Relaxed surfaces of Nb29S4Se6 (C2/m)

Miller indices refer to the conventional cell with roughly a = 31.6 Å, b = 3.4 Å, c = 14.2 Å, beta = 103.7°. A slab's termination, or an adsorbate's site, needn't be the most stable one. Unless it was free, the lattice is the bulk crystal's, which may come from another functional.

A (11-1) slab (116 Nb, 16 S and 24 Se atoms), relaxed in r2SCAN:
156
Lattice="14.6716 0 0 -3.8211 15.422 0 0 0 27.8462" pbc="T T F"
Nb 9.868 12.625 7.646
Nb 8.361 4.217 7.723
Nb 9.48 8.333 7.678
Se 3.291 0.7 7.839
Se 0.77 6.801 7.832
S -0.35 2.292 7.998
Nb 10.657 5.742 8.035
Nb 11.485 10.205 8.041
Nb -2.376 14.328 8.006
Nb 9.713 1.51 8.227
Se 5.809 5.149 8.408
Nb -1.781 7.525 8.398
Se 6.884 8.777 8.414
Nb -0.883 12.068 8.405
Nb 11.982 2.971 8.474
S 1.32 13.113 8.554
Nb 3.171 7.79 8.732
Nb 7.579 13.811 8.742
Se 3.311 10.364 8.897
Nb 13.755 0.006 8.961
Nb -0.143 4.601 8.991
Nb 0.868 9.235 8.972
S 7.489 2.266 9.108
Nb 8.085 6.432 9.137
Nb 8.816 10.793 9.193
Nb 1.597 1.774 9.508
Se 5.125 14.722 9.574
Nb 9.669 3.639 9.829
Nb 11.537 12.587 9.766
Nb 10.714 8.104 9.864
Nb -0.293 14.385 9.921
Nb -1.365 9.891 10.146
Nb 11.279 0.738 10.216
Nb 12.327 5.336 10.196
Nb 5.453 7.07 10.209
S 6.893 11.982 10.287
Nb 1.462 11.579 10.514
Nb 0.49 7.131 10.552
Nb 13.878 2.465 10.658
Nb 6.951 4.162 10.678
S 1.437 3.919 10.792
Nb 8.13 8.658 10.81
Nb 9.113 13.319 10.776
Nb 3.215 8.809 11.071
Nb -2.863 15.093 11.13
Nb 8.557 1.359 11.268
Nb 10.775 10.515 11.312
Se 3.363 1.174 11.445
Nb 9.783 5.905 11.376
Nb -1.132 12.274 11.674
Nb 11.421 3.092 11.841
Se 4.722 5.083 11.78
Nb 12.563 7.718 11.767
Nb 6.437 13.959 11.843
Se 5.73 9.086 11.87
S 1.076 13.677 11.994
Nb -0.454 4.886 12.223
Nb 0.592 9.504 12.18
Nb 13.101 0.328 12.322
Nb 7.152 6.561 12.375
Nb 8.112 11.136 12.386
S 6.574 2.365 12.455
Se 2.965 11.027 12.638
Nb 1.232 2.123 12.732
Se 2.055 7.082 12.667
Nb 8.812 3.771 12.928
Nb 9.921 8.336 12.95
Nb 10.977 12.968 12.873
Se 4.227 14.853 13.018
Nb -0.837 14.689 13.289
Nb 10.495 0.927 13.436
Nb 11.633 5.536 13.388
Nb 4.594 7.186 13.402
Nb -1.98 10.17 13.35
S 6.19 12.214 13.62
Nb -0.279 7.397 13.827
Nb 13.275 2.704 13.889
Nb 0.827 11.954 13.869
Nb 6.178 4.344 13.977
Nb 7.284 8.902 14.019
Nb 8.401 13.595 13.957
S 0.815 4.085 14.227
Nb 2.411 9.113 14.444
Nb -3.49 15.372 14.411
Nb 8.985 6.129 14.496
Nb 10.044 10.763 14.458
Nb 7.842 1.61 14.557
Se 2.778 1.446 14.828
Nb 11.756 7.963 14.897
Nb -1.807 12.528 14.918
Nb 10.7 3.331 14.973
Nb 5.773 14.176 15.114
Se 4.04 5.272 15.208
Se 4.95 9.217 15.179
S 0.431 13.933 15.391
Nb 12.397 0.549 15.524
Nb -1.106 5.162 15.46
Nb -0.147 9.737 15.471
Nb 7.459 11.413 15.623
Nb 6.413 6.795 15.666
S 5.929 2.621 15.852
Nb 0.568 2.339 16.003
Se 1.275 7.212 15.976
Nb 10.256 13.207 16.005
Nb 9.113 8.581 16.08
Se 2.283 11.215 16.066
Nb 8.137 4.024 16.172
Se 3.642 15.125 16.401
Nb 10.902 5.784 16.535
Nb 11.894 10.394 16.47
Nb -1.552 14.939 16.578
Nb 9.868 1.205 16.716
Nb 3.79 7.49 16.775
Nb -1.125 7.641 17.037
Nb 12.564 2.979 17.07
S 5.568 12.379 17.054
Nb 0.054 12.136 17.169
Nb 7.799 13.834 17.188
Nb 5.543 4.72 17.333
Nb 6.515 9.167 17.294
Nb 14.218 0.138 17.63
S 0.112 4.317 17.559
Nb 1.552 9.228 17.637
Nb 8.37 6.407 17.701
Nb 9.35 10.962 17.651
Nb 7.298 1.913 17.926
Nb 10.963 8.194 17.982
Nb -2.664 12.659 18.017
Nb 10.14 3.712 18.081
Se 1.88 1.577 18.272
Nb 5.408 14.525 18.339
Nb 12.861 5.505 18.653
Nb -1.08 9.867 18.71
S -0.484 14.033 18.738
Nb 11.743 0.871 18.886
Se 3.694 5.934 18.949
Nb 6.137 7.063 18.874
Nb 7.149 11.697 18.855
Nb -0.574 2.487 19.104
Nb 3.834 8.509 19.114
S 5.685 3.186 19.292
Nb 7.888 4.23 19.441
Se 0.121 7.521 19.433
Nb 8.786 8.774 19.448
Se 1.196 11.15 19.438
Nb 9.694 13.327 19.372
Nb -2.708 14.788 19.619
Nb 9.381 1.971 19.84
Nb 10.192 6.093 19.805
Nb 11.019 10.557 19.811
S 7.355 14.006 19.848
Se 7.535 0.177 20.007
Se 6.235 9.498 20.014
Nb -1.356 12.082 20.123
Nb 11.808 3.673 20.2
Nb 12.196 7.966 20.169

A (710) slab (116 Nb, 16 S and 24 Se atoms), relaxed in r2SCAN:
156
Lattice="14.2818 0 0 -3.5303 19.3747 0 0 0 25.3435" pbc="T T F"
Se -1.544 16.289 7.133
Se 6.597 2.785 7.22
Se 3.6 5.516 7.281
Nb 6.286 5.228 7.715
S 8.338 11.445 7.7
Nb 8.22 13.989 7.949
Nb -0.058 14.276 7.914
Nb 8.611 16.809 7.934
Nb 12.772 0.338 8.032
Nb 13.259 3.174 8.032
Nb -0.489 11.409 7.977
Nb -0.769 5.884 8.06
Nb -0.324 8.592 8.094
S 1.77 12.343 8.067
Nb 8.718 3.994 8.42
Nb 9.354 6.623 8.457
S 4.829 18.043 8.533
Nb 8.14 1.159 8.6
Nb 10.433 12.399 8.612
Nb 10.803 15.242 8.656
Nb -2.992 18.159 8.718
Nb 1.577 4.488 8.769
Nb 1.985 7.153 8.778
Nb 9.607 9.514 8.755
Nb 2.133 9.973 8.892
Nb 1.184 1.643 9.034
S -0.741 19.091 9.269
Nb 10.848 2.467 9.445
Se 4.284 8.469 9.351
Se 6.068 13.62 9.411
Nb 6.323 16.257 9.432
Nb 6.977 19.073 9.444
Nb 11.357 5.246 9.591
Nb 11.784 7.979 9.654
Nb -0.824 16.626 9.714
Nb 4.438 5.822 9.811
Se 3.647 3.264 9.917
Nb 6.338 3.414 9.904
Se 7.165 6.077 9.928
Nb 12.224 10.79 9.86
Nb -1.452 13.655 9.877
Se 6.116 0.752 10.244
Se 1.092 14.91 10.177
Nb 7.863 11.852 10.292
S 7.821 9.327 10.42
Nb 8.564 14.718 10.389
Nb 9.11 17.568 10.425
Nb 13.224 1.071 10.51
Nb 0.868 12.263 10.499
Nb -0.633 3.887 10.574
Nb -0.15 6.641 10.637
Nb 0.282 9.404 10.619
Nb 8.59 1.885 11.088
Nb 9.096 4.648 11.109
Nb 4.475 18.426 11.073
Nb 9.491 7.457 11.202
Nb 10.109 10.342 11.328
S 2.607 10.6 11.298
S 4.521 15.907 11.269
Nb 10.739 13.231 11.393
Nb -2.915 16.114 11.366
Nb -2.216 18.983 11.435
Nb 2.201 5.283 11.495
Nb 1.683 2.507 11.562
Nb 2.756 8.113 11.552
Nb 10.864 0.458 12.131
Nb 6.158 14.186 12.067
Nb 6.809 17.036 12.055
Nb 11.396 3.294 12.222
Se 5.986 11.554 12.19
S -0.638 17.161 12.185
Nb 11.848 6.106 12.316
Se 4.626 6.475 12.413
Nb 12.409 8.927 12.381
Nb -1.262 11.778 12.419
Nb -0.585 14.686 12.439
Nb 4.443 3.841 12.466
Se 7.058 3.813 12.528
Se 3.693 1.293 12.815
Nb 6.308 1.265 12.878
Nb 7.806 9.795 12.905
Nb 8.483 12.703 12.925
Se 2.595 18.005 12.931
Nb 9.094 15.554 12.963
Nb 9.655 18.375 13.028
Nb 13.637 1.812 13.122
Nb -0.113 4.648 13.213
S 7.859 7.32 13.158
Se 1.235 12.927 13.153
Nb 0.412 7.445 13.289
Nb 1.063 10.295 13.277
Nb 9.068 2.599 13.781
Nb 4.465 16.368 13.792
Nb 5.02 19.198 13.848
Nb 9.437 5.498 13.909
Nb 10.136 8.367 13.978
Nb 10.764 11.249 13.95
S 4.614 13.88 14.045
Nb 11.394 14.139 14.016
S 2.7 8.573 14.074
Nb -2.27 17.024 14.141
Nb 1.655 0.459 14.234
Nb 2.162 3.221 14.255
Nb 2.746 6.055 14.27
Nb 6.939 15.077 14.725
Nb 7.371 17.84 14.707
Nb 11.385 1.219 14.769
Nb 11.809 4.035 14.833
Nb 6.353 12.218 14.844
Nb 12.393 6.913 14.918
S -0.6 15.154 14.924
Nb -1.343 9.762 14.954
Se 4.635 4.354 15.099
Nb -0.642 12.629 15.051
Se 6.13 9.571 15.167
Nb 4.414 1.692 15.44
Se 7.105 1.842 15.427
Se 0.056 18.404 15.415
Nb 8.673 10.825 15.466
Nb 9.279 13.691 15.483
Nb 2.783 18.659 15.532
Nb 8.045 7.854 15.629
Nb 9.719 16.502 15.689
Nb 10.146 19.235 15.753
Nb -0.097 2.639 15.899
Nb 0.244 5.408 15.9
Nb 0.898 8.224 15.911
Se 1.153 10.861 15.933
Se 2.938 16.012 15.993
S 7.962 5.39 16.075
Nb 9.568 3.463 16.309
Nb 5.088 14.508 16.451
Nb 9.174 0.618 16.574
Nb 10.213 6.322 16.626
Nb -2.385 14.967 16.589
Nb 5.236 17.328 16.566
Nb 2.611 3.947 16.744
Nb 10.7 9.239 16.687
Nb 11.07 12.082 16.731
S 2.392 6.438 16.81
Nb 2.033 1.112 16.924
Nb -2.132 17.858 16.887
Nb 7.545 15.889 17.249
Nb 11.774 1.932 17.312
Nb 12.261 4.768 17.312
S 5.451 12.138 17.277
Nb 7.99 18.597 17.284
Nb -1.39 7.672 17.409
Nb 7.279 10.205 17.43
Nb -0.999 10.492 17.394
Nb 7.71 13.072 17.366
S -1.117 13.035 17.644
Nb 0.935 19.253 17.628
Se 4.154 2.321 18.124
Se 3.621 18.965 18.063
Se 8.765 8.192 18.211

A (100) slab (29 Nb, 4 S and 6 Se atoms), relaxed in r2SCAN with the first 25 atoms held:
39
Lattice="3.3591 0 0 0 14.2818 0 0 0 32.9043" pbc="T T F"
Nb 0 6.789 11.751
S 0 13.441 12.022
Nb 1.68 4.516 12.277
Nb 1.68 11.799 12.941
Se 0 2.611 13.121
Nb 0 9.552 13.496
Nb 1.68 7.326 14.001
Nb 0 5.063 14.594
Se 1.68 0.073 15.061
Nb 1.68 2.754 15.178
Nb 0 12.323 15.313
Nb 1.68 10.069 15.807
Nb 0 7.904 16.324
Nb 1.68 5.65 16.817
Nb 0 0.937 16.953
Se 0 3.618 17.069
Nb 1.68 12.91 17.537
Nb 0 10.647 18.13
Nb 1.68 8.421 18.635
Se 1.68 1.08 19.01
Nb 0 6.174 19.19
Nb 0 13.457 19.854
S 1.68 4.531 20.109
Nb 1.68 11.184 20.38
Nb 0 8.993 20.986
Se 0 6.535 7.389
Nb 0 8.426 9.207
Nb 1.68 6.232 9.336
S 0 4.532 10.36
Nb 0 11.262 10.896
Nb 1.68 9.006 11.254
Nb 1.68 6.805 21.456
S 1.68 13.438 21.838
Nb 0 4.899 22.095
Nb 0 11.763 22.705
Nb 1.68 9.365 23.145
Nb 0 7.116 23.796
Se 1.68 11.539 24.842
Nb 0 9.441 25.161

A (71-1) slab (116 Nb, 16 S and 24 Se atoms), relaxed in r2SCAN:
156
Lattice="14.6716 0 0 -6.1284 18.716 0 0 0 25.5017" pbc="T T F"
S 5.204 15.712 7.05
Se 0.758 13.347 7.599
Nb 7.347 16.684 7.566
Nb 13.141 0.655 7.747
Se 8.381 0.407 7.802
Se 5.158 2.59 7.851
Nb 13.238 3.501 7.912
Nb 4.528 17.877 7.934
Nb -1.598 6.207 8.036
Nb 0.902 10.667 7.967
Nb 10.575 1.946 8.095
Nb 10.594 4.512 8.344
Nb -1.521 9.124 8.275
S 8.635 9.061 8.432
Nb -1.368 11.953 8.356
S -1.609 17.308 8.484
Se 4.895 7.427 8.582
Nb 10.502 7.362 8.631
Nb -1.125 14.885 8.625
Nb 7.749 2.769 8.69
Nb 10.781 10.252 8.682
Nb 5.424 4.914 8.878
Se 8.084 5.361 8.906
Nb -3.753 13.166 8.888
Nb 2.747 3.136 9.044
Nb -3.688 16.037 8.973
Se 6.205 12.912 9.123
Nb 8.328 11.392 9.195
Nb 2.844 0.267 9.313
Nb 2.819 5.892 9.337
Nb 8.454 14.363 9.285
Nb 5.886 15.521 9.511
Nb 2.905 8.799 9.643
Nb 0.269 1.45 9.713
Nb 8.688 17.299 9.699
Nb 0.223 4.231 9.848
S 2.558 11.276 9.773
Nb 0.344 7.095 9.92
Nb 6.037 18.39 10.018
S 3.765 16.949 10.126
Nb 12.226 2.465 10.259
Nb 0.308 9.898 10.278
Nb 12.285 5.256 10.411
Nb 0.656 12.804 10.355
Nb 9.351 0.652 10.451
Nb -2.356 8.098 10.581
Se 0.467 15.452 10.635
Nb 9.492 3.51 10.733
Nb -2.197 11.01 10.819
Nb -1.992 13.921 10.927
Se 7.115 1.923 11.024
Se 4.267 3.999 11.012
Nb 9.627 6.284 10.98
Nb 9.605 9.152 11.063
Nb 9.925 12.122 11.233
Nb -1.724 16.852 11.165
Nb 6.866 4.569 11.281
Nb 4.678 6.71 11.275
S 4.053 0.588 11.425
S 7.693 10.734 11.478
Nb -4.565 15.019 11.456
Se 4.507 9.35 11.681
Nb 7.251 13.204 11.655
Nb -4.337 17.932 11.655
Nb 2.049 2.161 11.753
Nb 1.978 5.011 11.826
Se 7.261 7.157 11.802
Nb 7.514 16.115 11.947
Nb 2.136 7.818 12.014
Se 5.087 14.634 12.068
Nb 13.844 0.297 12.174
Nb -0.678 3.165 12.341
Nb 2.297 10.731 12.264
Nb 4.859 17.243 12.376
Nb -0.634 6.015 12.485
S 1.871 13.186 12.578
Nb 11.213 1.386 12.653
Nb -0.466 8.904 12.659
Nb 11.317 4.237 12.843
Nb -0.362 11.755 12.849
S 2.851 18.671 12.923
Nb 11.484 7.126 13.017
Nb -0.137 14.614 13.126
Nb 8.553 2.41 13.238
Nb -3.143 9.976 13.161
Nb -2.993 12.844 13.327
Se -0.365 17.223 13.434
Nb 8.715 5.323 13.488
Nb -2.792 15.742 13.554
Se 3.589 5.985 13.699
Nb 8.872 8.13 13.676
Nb 8.801 10.98 13.749
Se 6.343 3.791 13.821
Nb 9.06 13.925 13.847
Nb -2.529 18.653 13.846
S 3.157 2.407 14.024
Nb -5.384 16.838 14.045
S 6.797 12.553 14.076
Nb 6.173 6.431 14.227
Nb 3.985 8.572 14.221
Nb 0.925 1.02 14.269
Nb 6.446 15.005 14.337
Nb 1.245 3.989 14.439
Nb 1.223 6.857 14.521
Se 6.584 9.142 14.49
Se 3.735 11.218 14.477
Nb 6.715 17.936 14.575
Nb 13.047 2.131 14.683
Nb 1.359 9.631 14.769
Nb -1.465 5.043 14.921
Se 4.255 16.405 14.867
Nb 10.194 0.337 15.147
Nb -1.435 7.885 15.09
Nb 1.499 12.489 15.051
Nb 10.542 3.243 15.224
Nb -1.376 10.676 15.243
S 0.957 14.908 15.375
Nb -1.315 13.468 15.484
Nb 10.506 6.046 15.582
S 8.293 1.866 15.729
Nb 10.628 8.91 15.654
Nb 10.582 11.691 15.789
Nb -3.966 14.558 15.802
Nb 7.945 4.342 15.858
Nb -1.164 16.336 15.991
Nb 8.031 7.249 16.165
Nb 8.006 12.874 16.189
Nb -3.732 17.494 16.216
Nb 2.523 1.749 16.307
Se 4.645 0.229 16.379
Nb 8.103 10.005 16.458
Nb 8.41 15.82 16.529
Se 2.766 7.78 16.596
Nb 5.426 8.227 16.624
Nb 8.475 18.691 16.613
Nb 0.069 2.889 16.82
Nb 3.102 10.372 16.811
Se 5.956 5.714 16.919
Nb 0.349 5.779 16.87
Nb 5.847 16.972 16.877
S 6.331 14.549 17.017
Nb 12.218 1.188 17.146
S 2.215 4.08 17.07
Nb 12.372 4.018 17.227
Nb 0.256 8.629 17.157
Nb 0.275 11.195 17.407
Nb 9.948 2.474 17.534
Nb -2.223 6.934 17.466
Nb -2.388 9.64 17.589
Nb 0.194 13.98 17.568
Se 5.693 10.551 17.651
Se 2.47 12.734 17.7
Nb -2.291 12.486 17.755
Nb -2.624 15.173 17.936
Se 3.964 18.51 17.902
S -0.482 16.145 18.451
